Relaxed structures: amorphous Ho0.6Si0.4O1.7 on 4H-SiC

The learned potential PET-MAD made the insulator by melting and quenching. DFT then relaxed each cell, the stacks only partly.

A cell of the glass alone (24 Ho, 68 O and 16 Si atoms), relaxed in r2SCAN:
108
Lattice="11.2686 -0.3608 -0.2893 -0.3608 11.4852 0.1363 -0.2893 0.1363 11.3839" pbc="T T T"
Ho 4.188 7.778 -0.01
O 5.095 2.189 0.199
O 10.789 4.249 0.231
O 9.369 0.136 0.438
Ho 9.419 2.471 0.413
Ho 7.231 10.165 0.692
Si 10.923 -0.12 0.848
O 3.473 0.227 0.846
O 0.402 1.652 0.807
O 0.201 10.522 0.768
Ho 5.828 4.245 1.068
Si 9.102 7.422 1.102
O 7.557 2.969 1.195
Si 4.897 0.96 1.281
Ho 1.644 3.372 1.297
O 10.567 6.82 1.536
O 6.255 0.096 1.609
Si 10.884 5.18 1.616
O 2.628 7.866 1.628
O 7.782 6.68 1.692
O 9.072 8.916 1.69
O 5.258 6.567 1.799
O 3.649 3.967 1.967
O 1.184 5.306 2.261
O 6.374 8.926 2.482
O 11.053 -0.278 2.563
O 9.832 2.065 2.58
Ho 3.237 5.969 2.623
Si 6.523 7.314 2.562
O 9.832 4.699 2.688
O 4.463 1.307 2.83
O 3.61 9.883 2.932
Ho 2.483 0.066 2.97
Si 2.556 8.675 3.042
O 6.033 3.817 3.221
O 1.881 2.309 3.325
Ho 7.587 2.26 3.299
O 1.188 9.469 3.393
Si 10.342 0.883 3.499
Ho 10.433 8.62 3.566
Ho 4.092 3.092 4.001
O 6.771 6.807 4.063
Ho 5.362 10.332 4.081
O 8.912 0.415 4.15
O 2.839 7.532 4.16
O 4.131 5.477 4.58
Si 1.245 2.753 4.777
Ho 9.91 4.824 4.815
O 8.23 3.5 4.854
O 10.383 7.021 4.92
O 0.085 1.615 5.008
O 0.632 4.225 4.957
O 6.332 0.844 5.074
O 7.321 9.805 5.1
O 3.037 11.365 5.091
Ho 6.559 4.859 5.166
O 9.966 10.012 5.243
O 4.867 8.386 5.26
Si 4.024 6.943 5.458
Si 8.52 10.782 5.5
O 2.549 2.865 5.724
O 5.319 3.134 5.887
Ho 6.918 7.866 6.061
O 8.178 6.015 6.223
Si 5.838 1.685 6.365
O 5.361 6.33 6.575
O 2.821 6.725 6.575
Si 2.951 11.379 6.682
O 9.033 -0.072 6.854
Ho 1.817 4.701 6.88
O 1.826 0.472 7.035
O 4.538 0.873 7.138
Ho 10.006 6.78 7.163
O -0.253 5.203 7.327
O 3.173 9.977 7.449
Ho 10.648 10.159 7.361
O 8.857 8.719 7.53
O 6.712 1.938 7.712
O 6.372 9.427 7.814
O 0.268 8.67 8.011
O 1.032 2.888 8.149
Ho 2.293 8.057 8.251
Si 1.538 1.393 8.411
Si 7.686 8.968 8.64
Ho 5.309 5.968 8.723
Ho 8.191 0.736 8.799
O 3.902 4.132 8.894
O 7.272 7.338 8.889
O 1.889 5.854 8.997
O 0.434 0.403 9.122
Ho 10.852 3.914 9.109
O 9.339 5.606 9.082
O 4.299 7.705 9.133
Ho 4.767 10.015 9.142
O 2.869 1.179 9.35
Ho 4.889 2.016 9.343
O 9.331 2.42 9.586
O 6.19 0.339 9.803
O 8.079 10.031 9.765
Si 2.806 4.865 9.925
Si 8.093 6.241 9.87
O 2.675 9.388 10.188
O 6.847 5.294 10.301
O 1.711 3.908 10.614
Ho 1.53 11.039 10.84
O 3.812 5.655 10.944
O 8.717 7.32 10.907
O 5.516 9.183 11.007

A cell of the glass alone (24 Ho, 68 O and 16 Si atoms), relaxed in r2SCAN:
108
Lattice="10.7777 -0.0425 -0.0327 -0.0425 11.6504 -0.1378 -0.0327 -0.1378 11.6375" pbc="T T T"
O 0.406 3.349 -0.019
Ho 3.936 11.547 0
O 2.36 7.877 0.102
O 8.875 1.121 0.174
Ho 2.374 5.504 0.223
O 4.749 9.25 0.302
Si 6.395 9.285 0.253
O 6.631 3.813 0.356
O 10.423 7.684 0.571
Ho 6.509 5.927 0.932
Si 9.781 6.231 1.042
O 3.208 3.811 1.184
O 4.58 1.712 1.403
O 2.697 10.717 1.448
O 7.104 9.154 1.718
Si 9.103 1.328 1.778
O 0.383 5.509 1.756
O 8.975 3.013 1.956
Ho 3.347 8.694 1.989
O 8.571 6.235 2.092
O 10.591 0.957 2.199
Si 3.465 2.626 2.247
O 2.757 6.517 2.412
Ho 6.429 2.699 2.517
O 5.265 7.468 2.601
O 7.87 0.834 2.698
O 6.201 4.944 2.816
O 2.153 1.952 2.878
Si 1.384 5.945 3.04
Si 6.209 8.726 2.988
Ho 1.357 11.452 2.959
O 5.105 9.962 3.129
O 10.6 9.739 3.161
Ho 0.166 3.101 3.31
O 4.312 3.261 3.513
O 0.536 7.108 3.796
O 2.206 9.192 3.838
O 5.64 1.07 3.912
O 1.819 4.709 3.932
Ho 8.12 5.076 4.045
Ho 4.496 5.412 4.052
Si 0.627 8.749 4.058
Si 5.049 11.254 4.161
O 7.062 8.497 4.298
O 3.505 11.527 4.508
O 7.222 3.113 4.593
O 10.078 4.54 4.622
O 9.859 1.667 4.658
Ho 7.706 1.001 4.926
O 8.858 6.862 5.245
O 6.12 10.925 5.329
O 1.038 0.101 5.42
O 6.418 6.198 5.495
Si 7.418 7.504 5.54
Ho 4.388 2.238 5.621
O 0.482 8.72 5.684
Si 10.429 0.725 5.837
Ho 2.408 10.182 5.939
O 4.429 4.384 6.025
Ho 0.086 6.201 5.974
O 9.216 11.304 6.067
O 3.917 8.492 6.375
O 2.228 6.376 6.67
O 7.448 8.472 6.842
O 10.517 1.728 7.116
O 6.104 2.215 7.186
O 2.929 2.367 7.179
Ho 9.768 9.369 7.173
Ho 5.578 9.97 7.24
O 3.806 11.179 7.218
Ho 6.216 4.636 7.425
Si 3.286 7.383 7.353
O 0.55 4.358 7.713
Ho 2.991 4.423 7.843
O 10.006 7.195 7.776
O 1.079 10.335 7.93
Si 10.738 2.867 8.194
O 4.281 6.418 8.199
O 6.701 -0.069 8.387
Si 6.172 1.455 8.65
O 7.691 5.73 8.635
Ho 2.829 0.812 8.679
O 2.595 8.231 8.658
O 4.926 4.002 8.916
Ho 7.568 7.859 9.039
O 5.636 8.717 8.982
O 9.48 3.337 9.083
Ho 9.873 5.529 9.128
O 8.79 9.662 9.075
Si 1.771 9.575 9.179
O 0.948 2.085 9.262
O 4.787 1.333 9.559
O 7.273 1.978 9.735
O 2.842 10.513 9.914
Ho 8.041 11.442 9.974
O 2.518 3.905 10.164
Ho 4.325 7.6 10.208
O 0.62 9.041 10.206
O 0.834 6.308 10.351
Si 1.544 2.655 10.716
Ho 4.689 3.267 10.882
O 2.6 1.465 11.036
Si 0.807 7.732 11.125
Ho 8.655 3.11 11.181
O 6.744 7.714 11.172
O 6.617 10.587 11.248
O 9.137 5.356 11.354
O 4.497 5.743 11.4

A cell of the glass alone (24 Ho, 68 O and 16 Si atoms), relaxed in r2SCAN:
108
Lattice="11.322 -0.0286 -0.1399 -0.0286 11.0824 -0.0467 -0.1399 -0.0467 11.9148" pbc="T T T"
Si 8.233 10.794 0.027
O 2.114 4.203 0.233
Si 5.195 5.687 0.197
O 7.174 0.917 0.365
Ho 6.315 2.886 0.455
O 8.776 3.29 0.527
O 4.294 9.547 0.477
O 7.377 9.505 0.505
O 1.001 9.823 0.547
O 8.529 6.415 0.578
O 5.492 7.178 0.737
O 9.544 0.046 1.052
O 1.506 1.208 1.122
O 2.362 6.598 1.085
Ho 10.731 1.831 1.34
O 4.726 4.626 1.329
O 4.177 1.739 1.424
Ho 5.657 10.816 1.453
Si 1.418 10.818 1.76
Ho 7.621 7.839 1.954
Ho 3.659 8.249 2.05
Ho 8.641 4.834 2.104
Ho 2.57 4.742 2.374
O 6.945 3.385 2.557
O 2.599 10.125 2.601
O 9.703 8.075 2.798
O 0.895 3.306 2.911
O 0.318 -0.002 2.967
O 9.69 2.81 3.032
O 7.495 10.603 2.99
Si 4.157 1.806 3.075
O 7.194 6.053 3.066
O 5.369 9.251 3.12
O 5.581 1.137 3.311
O 10.514 5.226 3.255
Ho 9.664 10.186 3.296
O 3.959 6.359 3.437
O 3.848 3.359 3.539
Si 10.905 3.705 3.677
Ho 5.696 4.768 3.724
Ho 7.596 1.699 4.085
Si 6.565 9.808 4.128
O 3.192 1.083 4.21
Ho 10.985 7.157 4.158
O 1.901 7.928 4.193
O 7.448 8.489 4.434
O 1.998 5.347 4.667
Si 2.894 6.702 4.661
O 9.282 0.544 4.835
Ho 1.815 10.386 4.757
Ho 2.108 2.893 5.122
O 10.859 9.285 5.134
O -0.056 3.437 5.342
O 6.315 10.816 5.345
O 6.031 2.701 5.521
O 8.509 3.139 5.648
O 6.691 5.198 5.792
O 9.653 6.539 5.824
O 3.78 7.135 5.939
O 1.156 1.039 5.97
O 3.542 9.8 6.114
Si 7.12 3.697 6.244
Ho 7.476 7.254 6.159
Ho 4.738 0.909 6.302
Ho 10.258 1.721 6.313
Si 10.241 9.399 6.668
O 3.308 2.515 6.77
Si 4.136 8.458 6.896
O 8.669 9.134 6.981
O 5.771 8.481 7.125
Si 10.127 6.593 7.384
O 10.987 8.064 7.387
O 10.782 10.723 7.383
O 7.156 3.534 7.875
O 8.767 1.307 8.101
Ho 1.978 1.475 8.123
O 0.013 5.703 8.058
O 8.758 6.645 8.247
O 3.378 8.133 8.297
O 3.859 0.396 8.4
O 6.21 1.162 8.45
O -0.082 2.248 8.406
Si 7.519 2.136 8.618
Ho 7.25 9.426 8.771
Ho 1.332 7.666 8.986
Ho 10.427 0.369 9.442
Si 5.01 0.624 9.492
Ho 0.291 4.076 9.505
O 2.147 3.014 9.638
O 6.648 7.761 9.876
O 0.01 9.345 9.944
O 5.524 10.251 9.888
O 7.723 2.535 10.196
O 9.521 4.481 10.188
O 1.51 0.311 10.386
O 1.241 6.02 10.42
Ho 7.919 6.132 10.43
O 8.527 10.601 10.36
Ho 4.6 8.385 10.627
O 2.379 8.748 10.581
O 4.726 1.646 10.708
Si 9.088 3.119 10.911
Si 1.24 9.845 10.875
O 10.4 2.143 10.966
O 3.804 5.914 11.027
O 6.256 4.875 11.312
Ho 2.648 2.05 11.464
Si 2.256 5.691 11.609

A cell of the glass alone (24 Ho, 68 O and 16 Si atoms), relaxed in r2SCAN:
108
Lattice="11.8805 0.1114 0.1064 0.1114 11.4009 0.0568 0.1064 0.0568 11.5624" pbc="T T T"
Ho 3.606 3.351 0.2
O 2.529 8.425 0.496
O 5.169 8.845 0.541
O 9.669 6.163 0.585
O 2.533 1.462 0.652
O 5.267 1.95 0.942
O 1.103 6.314 1.045
O 7.383 3.769 1.068
Si 6.17 7.638 1.072
O 10.711 3.733 1.247
Ho 0.49 2.118 1.317
Ho 9.478 8.158 1.326
Ho 3.992 0.081 1.46
O 1.867 3.85 1.554
O 11.591 10.056 1.663
O 10.323 0.904 1.76
Si 6.173 3.018 1.767
O 7.354 8.32 1.948
O 5.315 6.736 2.116
Ho 1.2 8.538 2.142
O 4.956 4.126 2.156
Si 1.648 5.267 2.222
O 9.173 10.084 2.536
O 2.553 10.405 2.672
Si 10.559 10.912 2.672
O 3.042 5.828 2.841
Ho 9.647 2.885 3.033
Si 4.655 5.559 2.952
O 10.944 7.567 2.982
O 5.849 11.186 2.952
O 6.839 2.306 3.082
O 11.651 2.382 3.43
O 0.586 5.385 3.415
O 9.818 5.055 3.738
Si 10.998 6.17 3.818
Ho 7.434 9.716 3.796
Si 6.119 1.018 3.882
O 11.037 10.998 4.176
O 1.211 9.065 4.349
Si 2.185 10.379 4.261
O 5.135 5.433 4.48
O 4.804 1.647 4.576
O 5.783 8.488 4.749
O 7.322 0.432 4.797
O 1.756 0.385 4.894
O 3.549 10.032 5.106
O 9.609 2.517 5.249
Ho 11.633 1.446 5.362
O 11.064 6.547 5.407
O 8.785 8.973 5.409
Ho 11.143 8.972 5.648
Si 4.828 9.303 5.741
Ho 5.282 3.567 5.832
Ho 9.283 4.731 5.942
O 0.815 3.264 5.987
O 7.399 3.701 6.041
O 8.08 6.559 6.209
Ho 5.896 6.69 6.267
Ho 3.753 0.701 6.438
O 5.517 10.53 6.514
Ho 7.961 1.694 6.551
Si 8.407 8.087 6.741
O 11.181 10.874 6.659
Ho 0.533 5.459 6.802
O 3.324 3.048 6.879
O 4.313 8.271 6.909
O 5.711 1.817 7.096
Si 1.743 2.762 7.211
O 0.543 8.025 7.279
O 5.242 5.074 7.414
O 7.017 8.398 7.531
O 1.71 1.201 7.621
O 2.495 5.978 7.577
O 9.735 8.188 7.637
O 10.599 4.755 7.696
O 10.724 1.668 7.885
Si 10.729 11.463 8.059
Ho 2.47 7.901 8.179
O 9.073 11.245 8.254
O 1.297 3.742 8.444
O 4.04 0.083 8.55
Ho 5.59 9.777 8.595
Ho 3.633 4.532 8.731
O 7.77 2.075 8.845
Ho 5.516 1.799 9.193
Ho 11.087 8.436 9.243
O 11.517 10.652 9.242
Ho 11.122 3.286 9.253
Si 8.137 0.602 9.441
O 6.797 11.269 9.633
O 4.051 8.537 9.717
O 3.452 2.508 9.789
Ho 2.29 0.783 9.897
O 1.033 7.26 9.967
O 5.494 3.957 10.242
O 9.53 4.207 10.498
O 0.228 1.473 10.69
O 2.728 5.268 10.693
O 8.968 0.688 10.772
Ho 7.372 4.852 10.783
O 11.909 5.082 10.847
Si 1.318 6.008 10.958
O 10.217 9.098 11.081
Si 3.866 9.059 11.249
O 3.705 10.688 11.162
Ho 10.87 11.226 11.343
O 6.82 6.813 11.414
Si 10.451 4.87 11.676

A cell of the glass alone (24 Ho, 68 O and 16 Si atoms), relaxed in r2SCAN:
108
Lattice="11.4924 0.17 0.0887 0.17 11.6211 -0.0622 0.0887 -0.0622 11.5636" pbc="T T T"
Ho 3.646 0.457 0.041
O 4.72 2.336 0.208
O 2.977 4.503 0.171
O 0.636 9.738 0.252
O 7.383 3.832 0.526
O 10.286 11.517 0.508
Si 9.362 1.378 0.564
Ho 2.212 8.255 0.616
Ho 6.104 7.423 0.732
Si 0.407 11.228 0.732
O 7.53 9.093 1.322
O 5.716 11.668 1.252
O 7.743 6.223 1.444
O 0.636 4.78 1.486
Ho 3.884 3.345 1.846
Ho 9.952 4.253 1.769
Si 7.103 4.742 1.826
O 0.269 7.433 1.753
Ho 9.452 7.752 1.759
O 2.753 1.381 1.987
O 9.412 2.053 2.014
O 5.491 5.058 2.035
O 2.577 6.584 2.209
O 0.682 11.605 2.242
Si 0.992 6.108 2.404
O 5.286 7.969 2.625
Si 5.749 0.489 2.864
O 9.918 6.017 2.934
Si 1.465 1.148 2.958
O 7.929 4.061 3.035
O 7.309 0.169 3.321
O 0.718 2.532 3.3
Ho 6.725 9.4 3.327
O 5.367 2.001 3.388
Ho 4.318 6.277 3.499
O 8.92 8.75 3.728
O 5.062 11.026 3.668
O 3.5 4.234 3.874
O 0.845 5.719 3.993
Ho 8.322 2.011 4.062
O 1.794 0.424 4.37
Ho 1.616 3.77 4.816
Ho 10.203 6.344 4.972
O 9.736 0.695 5.128
O 5.62 5.379 5.092
Ho 9.117 10.278 5.234
Ho 5.193 3.276 5.327
Ho 3.736 0.271 5.364
O 6.081 7.745 5.557
O 6.997 10.114 5.593
O 3.197 2.392 5.838
O 7.367 3.003 5.772
Ho 0.241 0.259 5.924
O 10.493 4.341 5.851
O 8.166 6.038 5.913
Si 6.582 6.255 6.021
O 11.166 9.993 6.023
O 4.46 9.734 6.077
Si 5.985 9.175 6.389
O 11.474 7.352 6.474
O 2.297 10.881 6.627
O 0.643 2.258 6.687
Si 10.859 8.743 7.018
O 9.223 8.763 7.053
O 4.977 0.697 7.193
Si 11.347 3.812 7.17
O 1.218 4.588 7.153
Si 3.269 9.78 7.234
Ho 8.479 4.242 7.297
O 4.593 3.886 7.47
O 6.312 5.822 7.628
O 3.018 8.273 7.659
O 6.141 8.834 7.924
Ho 2.673 2.907 7.975
O 10.26 3.637 8.309
Ho 1.444 6.807 8.263
Si 5.724 4.477 8.422
O 11.553 8.88 8.465
O 3.957 10.468 8.581
Si 4.589 0.335 8.693
O 6.956 3.47 8.695
Ho 7.993 8.225 8.957
O 8.788 6.118 9.111
O 11.222 0.328 9.332
O 3.475 1.333 9.332
O 2.702 5.145 9.365
O 11.444 6.102 9.593
O 1.088 2.622 9.679
Ho 4.269 8.563 9.742
O 8.695 10.057 9.816
O 5.647 0.182 9.94
O 5.199 4.684 9.953
Ho 10.763 9.923 10.123
Si 0.224 1.352 10.173
Si 9.952 6.255 10.239
O 2.166 7.716 10.173
O 6.382 8.549 10.492
Si 3.795 5.296 10.586
Ho 6.579 2.467 10.702
Ho 0.916 4.488 10.836
O 9.752 7.763 10.888
O 10.508 2.215 11.207
O 4.324 6.727 11.162
Ho 7.18 10.533 11.276
O 1.166 0.593 11.387
O 8.042 1.004 11.443
O 10.129 5.145 11.421
O 3.772 9.749 11.488

A cell of the glass alone (24 Ho, 68 O and 16 Si atoms), relaxed in r2SCAN:
108
Lattice="11.1615 -0.2566 0.0256 -0.2566 11.6575 0.0278 0.0256 0.0278 11.1393" pbc="T T T"
Si 7.402 2.476 0.067
O 9.754 11.131 0.107
O 6.236 11.15 0.192
O 0.554 2.037 0.334
O 7.859 3.987 0.471
O 8.399 1.429 0.741
O -0.132 7.57 0.668
O 5.95 2.155 0.751
Ho 10.819 9.459 0.942
O 2.427 9.715 0.935
O 3.568 3.187 1.105
Ho 1.479 3.622 1.738
Ho 6.93 7.318 1.739
Ho 10.369 0.963 1.801
Si 8.614 4.368 1.901
O 8.596 5.994 1.914
O 8.608 9.24 1.893
O 10.197 3.974 2.015
O 1.634 5.856 2.102
O 5.333 5.854 2.057
Ho 6.661 0.49 2.189
Si 3.383 9.9 2.241
O 4.18 11.315 2.15
Ho 5.358 3.67 2.33
Ho 10.775 6.231 2.509
O -0.006 11.104 2.456
O 4.351 8.621 2.562
Ho 3.56 6.533 2.939
O 7.632 3.842 3.103
O 8.742 0.964 3.376
O 1.21 2.127 3.416
O 3.365 4.265 3.384
Si 8.03 9.433 3.396
O 2.42 10.069 3.538
O 6.741 10.463 3.48
O 5.391 1.813 3.619
Ho 3.25 0.704 3.749
O 7.147 8.08 3.735
O -0.155 8.114 4.029
Ho 0.302 10.331 4.391
O 9.16 9.799 4.456
O 9.856 5.664 4.672
Ho 5.362 9.266 4.713
Si 9.119 1.051 4.925
Si 3.507 3.953 4.945
O 4.701 7.046 4.969
O 5.056 4.409 5.239
Ho 8.298 4.255 5.276
Si 10.321 7.072 5.318
O 1.904 0.121 5.406
O 3.304 2.413 5.36
O 9.706 2.511 5.394
O 4.335 11.265 5.393
O 10.407 0.16 5.474
Ho 0.82 2.006 5.572
O 2.469 4.935 5.744
Ho 5.637 1.525 5.782
O 7.85 0.687 5.888
Si 5.451 5.919 5.879
O 7.033 5.826 6.062
O 9.194 7.729 6.31
O 6.88 9.776 6.255
O 0.358 7.102 6.41
Ho 9.055 10.05 6.62
O 0.013 9.764 6.66
O 6.848 2.986 6.912
Ho 2.882 10.951 7.059
O 0.625 3.986 7.244
Si 2.077 4.771 7.329
O 9.192 4.429 7.409
O 4.87 5.906 7.403
Si 0.64 8.445 7.372
O 2.204 8.831 7.37
O 4.686 9.369 7.425
Si 6.172 9.912 7.682
O 4.345 1.214 7.762
O 3.101 3.602 7.839
Ho 8.265 1.501 7.939
O 1.731 1.222 7.967
Ho 9.346 6.507 8.139
Si 3.068 2.059 8.313
Si 10.458 3.837 8.266
O 2.116 6.054 8.251
Ho 3.742 7.572 8.381
Ho 6.252 4.471 8.469
O 6.306 11.35 8.456
O 7.14 8.901 8.61
O 9.091 11.302 8.562
O 10.159 2.33 8.741
O -0.122 8.019 8.75
O 7.419 6.27 9.101
O 10.648 5.025 9.337
O 7.116 2.377 9.609
O 3.439 10.711 9.648
Ho 0.133 0.817 9.73
Si 6.764 7.645 9.676
O 3.338 2.147 9.932
O 5.223 7.553 9.949
Ho 5.199 0.589 10.047
O 4.842 4.285 10.047
O 2.442 8.208 10.058
O 0.89 10.467 10.211
Ho 1.048 6.506 10.326
Si 2.35 9.792 10.423
Ho 7.961 10.407 10.402
Si 3.509 3.675 10.688
O 2.155 4.563 10.679
O 7.632 8.191 10.916
